Relaxed structures from a DFT study of WF6 adsorbed on bare β-Si3N4(0001)

They can include metastable forms and reference structures, such as a clean host or a free molecule. Learned potentials proposed many of the starting structures, and made any amorphous part.

A slab (F6H18N60Si45W), relaxed in r2SCAN+rVV10 with the first 60 atoms held:
130
Lattice="13.1581 0 0 -6.5791 11.3953 0 0 0 28" pbc="T T F"
H 10.907 0.976 5
H 6.859 1.361 5
H 1.971 1.461 5
H 4.328 4.775 5
H 0.28 5.159 5
H 8.55 5.26 5
H -2.251 8.573 5
H 6.859 8.957 5
H 1.971 9.058 5
H 4.546 1.866 5.36
H -0.657 2.727 5.36
H 9.268 3.005 5.359
H -2.033 5.664 5.36
H 5.922 6.525 5.36
H 2.689 6.803 5.359
H 4.546 9.463 5.36
H -0.657 10.323 5.36
H -3.89 10.602 5.359
N 8.772 0 6.197
Si 10.487 0.212 6.197
Si 7.731 1.379 6.197
Si 1.52 2.207 6.197
N -0.203 2.392 6.197
N 4.609 2.426 6.197
N 8.752 2.779 6.197
N 2.193 3.798 6.197
Si 3.908 4.011 6.197
Si 1.152 5.177 6.197
Si 8.099 6.006 6.197
N -1.97 6.225 6.197
N 6.376 6.191 6.197
N 2.173 6.577 6.197
N -4.386 7.597 6.197
Si -2.672 7.809 6.197
Si 7.731 8.975 6.197
Si 1.52 9.804 6.197
N -0.203 9.989 6.197
N 4.609 10.023 6.197
N -4.406 10.375 6.197
N 4.386 0 7.649
N 10.985 1.02 7.649
N 1.97 1.372 7.649
N 6.782 1.406 7.649
Si 5.059 1.591 7.649
Si -1.152 2.42 7.649
Si 9.251 3.586 7.649
N -2.193 3.799 7.649
N 4.406 4.818 7.649
N 0.203 5.205 7.649
N 8.549 5.171 7.649
Si -1.52 5.389 7.649
Si 5.427 6.218 7.649
Si 2.672 7.384 7.649
N 4.386 7.597 7.649
N -2.173 8.617 7.649
N 1.97 8.969 7.649
N 6.782 9.003 7.649
Si 5.059 9.188 7.649
Si -1.152 10.017 7.649
Si -3.908 11.183 7.649
N 8.757 0.001 9.119
Si 10.49 0.185 9.069
Si 7.741 1.417 9.099
Si 1.496 2.218 9.067
N -0.225 2.354 9.11
N 4.635 2.418 9.13
N 8.736 2.822 9.109
N 2.197 3.808 9.116
Si 3.921 4.001 9.099
Si 1.166 5.205 9.068
Si 8.077 6.003 9.075
N -1.928 6.219 9.109
N 6.354 6.156 9.104
N 2.167 6.612 9.109
N -4.383 7.598 9.116
Si -2.656 7.782 9.072
Si 7.747 8.997 9.071
Si 1.488 9.805 9.074
N -0.239 9.963 9.116
N 4.647 10.013 9.109
N -4.418 10.418 9.113
N 10.899 1.027 10.53
N 2.056 1.455 10.543
N 0.219 5.122 10.526
N 8.627 5.237 10.537
N -2.259 8.633 10.545
N 6.818 8.92 10.537
N 2.023 9.023 10.539
N 4.377 0.003 10.633
N 6.799 1.367 10.575
Si 5.089 1.549 10.572
Si -1.185 2.397 10.627
Si 9.249 3.588 10.646
N 10.965 3.791 10.579
N 4.391 4.789 10.575
Si -1.511 5.368 10.625
Si 5.436 6.22 10.629
Si 2.677 7.403 10.627
N 4.39 7.59 10.582
Si 5.083 9.175 10.632
Si -1.161 9.99 10.644
Si -3.932 11.201 10.636
Si 1.302 2.367 11.756
Si 1.337 5.249 11.782
Si 7.955 6.151 11.792
Si -2.687 7.573 11.798
Si -5.209 9.049 11.792
Si 1.357 9.962 11.788
Si 3.87 11.363 11.775
Si 7.863 1.478 11.954
N -0.268 2.347 12.033
N 8.72 2.838 12.024
Si 3.877 4.074 12.02
N -1.918 6.191 12.034
N 6.378 6.239 12.014
N 2.199 6.576 12.011
N -0.227 9.947 12.03
N 4.665 9.997 12.03
N -4.434 10.429 12.035
N 4.651 2.442 12.125
N 2.161 3.78 12.202
N 2.214 11.39 12.221
N -4.359 7.604 12.262
F 6.792 1.28 13.249
F 4.31 4.818 13.331
F 4.358 0.218 13.513
W 4.929 1.905 13.938
F 5.951 3.309 14.525
F 3.379 2.483 14.671
F 5.605 1.003 15.423

A slab (F6H18N60Si45W), relaxed in r2SCAN+rVV10 with the first 60 atoms held:
130
Lattice="13.1581 0 0 -6.5791 11.3953 0 0 0 28" pbc="T T F"
H 10.907 0.976 5
H 6.859 1.361 5
H 1.971 1.461 5
H 4.328 4.775 5
H 0.28 5.159 5
H 8.55 5.26 5
H -2.251 8.573 5
H 6.859 8.957 5
H 1.971 9.058 5
H 4.546 1.866 5.36
H -0.657 2.727 5.36
H 9.268 3.005 5.359
H -2.033 5.664 5.36
H 5.922 6.525 5.36
H 2.689 6.803 5.359
H 4.546 9.463 5.36
H -0.657 10.323 5.36
H -3.89 10.602 5.359
N 8.772 0 6.197
Si 10.487 0.212 6.197
Si 7.731 1.379 6.197
Si 1.52 2.207 6.197
N -0.203 2.392 6.197
N 4.609 2.426 6.197
N 8.752 2.779 6.197
N 2.193 3.798 6.197
Si 3.908 4.011 6.197
Si 1.152 5.177 6.197
Si 8.099 6.006 6.197
N -1.97 6.225 6.197
N 6.376 6.191 6.197
N 2.173 6.577 6.197
N -4.386 7.597 6.197
Si -2.672 7.809 6.197
Si 7.731 8.975 6.197
Si 1.52 9.804 6.197
N -0.203 9.989 6.197
N 4.609 10.023 6.197
N -4.406 10.375 6.197
N 4.386 0 7.649
N 10.985 1.02 7.649
N 1.97 1.372 7.649
N 6.782 1.406 7.649
Si 5.059 1.591 7.649
Si -1.152 2.42 7.649
Si 9.251 3.586 7.649
N -2.193 3.799 7.649
N 4.406 4.818 7.649
N 0.203 5.205 7.649
N 8.549 5.171 7.649
Si -1.52 5.389 7.649
Si 5.427 6.218 7.649
Si 2.672 7.384 7.649
N 4.386 7.597 7.649
N -2.173 8.617 7.649
N 1.97 8.969 7.649
N 6.782 9.003 7.649
Si 5.059 9.188 7.649
Si -1.152 10.017 7.649
Si -3.908 11.183 7.649
Si 10.495 0.198 9.072
Si 7.742 1.378 9.065
Si 1.498 2.224 9.1
N -0.215 2.373 9.101
N 4.643 2.429 9.114
N 8.765 2.75 9.068
Si 3.943 4.017 9.099
Si 1.132 5.234 9.104
Si 8.071 5.993 9.056
N -1.951 6.221 9.089
N 6.363 6.182 9.073
N 2.172 6.622 9.126
Si -2.649 7.803 9.119
Si 7.716 8.989 9.147
Si 1.501 9.794 9.076
N -0.215 9.979 9.093
N 4.628 10.02 9.092
N -4.412 10.402 9.137
N 2.192 11.382 9.134
N 2.197 3.836 9.182
N 8.769 7.592 9.19
N 8.58 5.087 10.397
N 10.925 1.041 10.526
N 6.816 1.364 10.54
N 2.042 9.022 10.54
Si -3.859 11.269 10.536
N 4.409 0.016 10.591
N 2.008 1.436 10.578
Si 5.094 1.614 10.639
Si -1.132 2.407 10.631
Si 9.261 3.522 10.568
N 10.964 3.75 10.551
N 4.452 4.852 10.589
N 0.14 5.237 10.596
Si -1.642 5.352 10.588
Si 5.541 6.249 10.611
N 4.439 7.587 10.641
N -2.148 8.628 10.576
N 6.769 9.01 10.596
Si 5.037 9.223 10.608
Si -1.117 10.026 10.616
Si 2.708 7.404 10.651
Si 8.685 6.166 11.688
Si 10.455 0.041 11.804
Si 7.943 1.478 11.804
Si 3.863 3.802 11.796
Si 1.364 5.284 11.784
N -2.571 6.142 11.823
N 6.817 6.462 11.804
Si 1.407 9.985 11.791
Si 1.374 2.294 11.963
N -0.232 2.361 12.019
N 4.629 2.414 12.04
N 8.789 2.818 12.022
N 2.195 6.628 12.045
Si -2.629 7.837 12.028
Si 7.211 8.133 12.019
N 4.51 9.988 12.004
N -0.17 10.114 11.992
N -4.337 10.61 12.139
N 2.19 3.843 12.208
N 8.789 0.047 12.281
N -4.315 7.788 12.263
F 1.999 1.539 13.349
F -1.921 8.451 13.297
F 6.667 8.874 13.316
W -4.408 10.895 13.83
F 3.776 0.169 14.38
F -6.102 11.297 14.397
F -4.195 9.305 14.686

A slab (F6H18N60Si45W), relaxed in r2SCAN+rVV10 with the first 60 atoms held:
130
Lattice="13.1581 0 0 -6.5791 11.3953 0 0 0 28" pbc="T T F"
H 10.907 0.976 5
H 6.859 1.361 5
H 1.971 1.461 5
H 4.328 4.775 5
H 0.28 5.159 5
H 8.55 5.26 5
H -2.251 8.573 5
H 6.859 8.957 5
H 1.971 9.058 5
H 4.546 1.866 5.36
H -0.657 2.727 5.36
H 9.268 3.005 5.359
H -2.033 5.664 5.36
H 5.922 6.525 5.36
H 2.689 6.803 5.359
H 4.546 9.463 5.36
H -0.657 10.323 5.36
H -3.89 10.602 5.359
N 8.772 0 6.197
Si 10.487 0.212 6.197
Si 7.731 1.379 6.197
Si 1.52 2.207 6.197
N -0.203 2.392 6.197
N 4.609 2.426 6.197
N 8.752 2.779 6.197
N 2.193 3.798 6.197
Si 3.908 4.011 6.197
Si 1.152 5.177 6.197
Si 8.099 6.006 6.197
N -1.97 6.225 6.197
N 6.376 6.191 6.197
N 2.173 6.577 6.197
N -4.386 7.597 6.197
Si -2.672 7.809 6.197
Si 7.731 8.975 6.197
Si 1.52 9.804 6.197
N -0.203 9.989 6.197
N 4.609 10.023 6.197
N -4.406 10.375 6.197
N 4.386 0 7.649
N 10.985 1.02 7.649
N 1.97 1.372 7.649
N 6.782 1.406 7.649
Si 5.059 1.591 7.649
Si -1.152 2.42 7.649
Si 9.251 3.586 7.649
N -2.193 3.799 7.649
N 4.406 4.818 7.649
N 0.203 5.205 7.649
N 8.549 5.171 7.649
Si -1.52 5.389 7.649
Si 5.427 6.218 7.649
Si 2.672 7.384 7.649
N 4.386 7.597 7.649
N -2.173 8.617 7.649
N 1.97 8.969 7.649
N 6.782 9.003 7.649
Si 5.059 9.188 7.649
Si -1.152 10.017 7.649
Si -3.908 11.183 7.649
Si 10.502 0.188 9.07
Si 7.748 1.401 9.067
Si 1.493 2.207 9.098
N -0.231 2.361 9.108
N 4.649 2.416 9.11
N 8.728 2.822 9.109
Si 3.921 3.985 9.094
Si 1.161 5.203 9.099
Si 8.069 6.007 9.07
N -1.946 6.213 9.105
N 6.351 6.171 9.108
N 2.164 6.616 9.109
N -4.387 7.597 9.123
Si -2.659 7.783 9.069
Si 7.745 9.001 9.071
Si 1.492 9.804 9.07
N -0.23 9.946 9.111
N 4.66 10.021 9.111
N -4.411 10.406 9.108
N 2.195 11.394 9.107
N 2.193 3.8 9.154
N 10.887 1.042 10.538
N 6.817 1.308 10.532
N 0.199 5.143 10.549
N 8.589 5.234 10.545
N -2.253 8.621 10.545
N 6.815 8.929 10.546
N 2.037 9.044 10.537
N 2.03 1.407 10.555
Si 5.077 1.572 10.623
Si -1.17 2.419 10.622
Si 9.235 3.604 10.631
N 10.943 3.794 10.579
N 4.358 4.842 10.555
Si -1.528 5.37 10.619
Si 5.413 6.238 10.623
Si 2.675 7.402 10.625
N 4.389 7.615 10.585
Si 5.081 9.19 10.633
Si -1.16 9.991 10.634
Si -3.885 11.186 10.623
N -2.177 11.379 10.587
Si 7.939 1.461 11.791
Si 7.915 6.159 11.793
Si -2.714 7.572 11.793
Si -5.204 9.058 11.792
Si 1.343 9.946 11.791
Si 3.871 11.385 11.79
Si 1.345 2.117 11.931
Si 4.077 3.89 11.925
Si 1.152 5.373 11.932
N -0.243 2.341 11.995
N 4.711 2.417 12.005
N 8.739 2.825 12.037
N -1.965 6.18 12.029
N 6.335 6.199 12.031
N 2.135 6.644 11.999
N -0.238 9.951 12.038
N 4.654 10.011 12.037
N -4.377 10.403 12.029
N 8.77 0.001 12.258
N 2.211 3.809 12.276
N 8.77 7.596 12.264
F 1.962 1.667 13.407
F 4.179 4.632 13.421
F 0.48 5.04 13.414
W 2.264 3.799 14.208
F 3.478 2.838 15.144
F 0.833 3.18 15.129
F 2.435 5.385 15.072

A slab (F6H18N60Si45W), relaxed in r2SCAN+rVV10 with the first 60 atoms held:
130
Lattice="13.1581 0 0 -6.5791 11.3953 0 0 0 28" pbc="T T F"
H 10.907 0.976 5
H 6.859 1.361 5
H 1.971 1.461 5
H 4.328 4.775 5
H 0.28 5.159 5
H 8.55 5.26 5
H -2.251 8.573 5
H 6.859 8.957 5
H 1.971 9.058 5
H 4.546 1.866 5.36
H -0.657 2.727 5.36
H 9.268 3.005 5.359
H -2.033 5.664 5.36
H 5.922 6.525 5.36
H 2.689 6.803 5.359
H 4.546 9.463 5.36
H -0.657 10.323 5.36
H -3.89 10.602 5.359
N 8.772 0 6.197
Si 10.487 0.212 6.197
Si 7.731 1.379 6.197
Si 1.52 2.207 6.197
N -0.203 2.392 6.197
N 4.609 2.426 6.197
N 8.752 2.779 6.197
N 2.193 3.798 6.197
Si 3.908 4.011 6.197
Si 1.152 5.177 6.197
Si 8.099 6.006 6.197
N -1.97 6.225 6.197
N 6.376 6.191 6.197
N 2.173 6.577 6.197
N -4.386 7.597 6.197
Si -2.672 7.809 6.197
Si 7.731 8.975 6.197
Si 1.52 9.804 6.197
N -0.203 9.989 6.197
N 4.609 10.023 6.197
N -4.406 10.375 6.197
N 4.386 0 7.649
N 10.985 1.02 7.649
N 1.97 1.372 7.649
N 6.782 1.406 7.649
Si 5.059 1.591 7.649
Si -1.152 2.42 7.649
Si 9.251 3.586 7.649
N -2.193 3.799 7.649
N 4.406 4.818 7.649
N 0.203 5.205 7.649
N 8.549 5.171 7.649
Si -1.52 5.389 7.649
Si 5.427 6.218 7.649
Si 2.672 7.384 7.649
N 4.386 7.597 7.649
N -2.173 8.617 7.649
N 1.97 8.969 7.649
N 6.782 9.003 7.649
Si 5.059 9.188 7.649
Si -1.152 10.017 7.649
Si -3.908 11.183 7.649
N 8.774 0 9.108
Si 10.504 0.186 9.07
Si 7.747 1.404 9.068
Si 1.492 2.205 9.102
N -0.231 2.363 9.104
N 4.647 2.415 9.103
N 8.732 2.821 9.109
N 2.194 3.799 9.15
Si 3.926 3.988 9.102
Si 1.163 5.203 9.098
Si 8.065 6.007 9.071
N -1.943 6.212 9.105
N 6.349 6.171 9.108
N 2.163 6.615 9.104
N -4.387 7.598 9.125
Si -2.657 7.781 9.07
Si 7.746 9.005 9.072
Si 1.49 9.805 9.069
N -0.23 9.949 9.109
N 4.657 10.018 9.11
N -4.413 10.41 9.108
N 10.895 1.038 10.539
N 6.814 1.314 10.534
N 8.59 5.233 10.545
N -2.247 8.62 10.545
N 6.814 8.935 10.546
N 2.032 9.041 10.536
N 2.018 1.414 10.566
Si 5.071 1.577 10.616
Si -1.162 2.418 10.621
Si 9.237 3.604 10.631
N 10.948 3.793 10.584
N 4.357 4.834 10.566
N 0.206 5.145 10.554
Si -1.521 5.371 10.622
Si 5.41 6.223 10.627
Si 2.671 7.396 10.622
N 4.387 7.609 10.587
Si 5.08 9.186 10.633
Si -1.163 9.995 10.631
Si -3.894 11.196 10.626
N -2.182 11.382 10.581
Si 7.937 1.458 11.794
Si 7.919 6.158 11.796
Si -2.714 7.576 11.796
Si -5.205 9.053 11.795
Si 1.345 9.943 11.794
Si 3.872 11.386 11.794
Si 4.018 3.887 11.949
Si 1.187 5.322 11.937
Si 1.375 2.174 11.958
N -0.234 2.336 11.987
N 4.696 2.418 11.988
N 8.743 2.82 12.032
N -1.971 6.18 12.024
N 6.34 6.216 12.027
N 2.118 6.644 11.987
N -0.238 9.961 12.032
N 4.646 10.006 12.033
N -4.366 10.392 12.024
N 8.771 -0.001 12.257
N 2.206 3.817 12.26
N -4.385 7.596 12.266
F 1.966 1.664 13.406
F 4.177 4.618 13.431
F 0.474 5.039 13.413
W 2.209 3.834 14.297
F 2.424 5.478 15.076
F 0.808 3.141 15.234
F 3.391 2.872 15.29
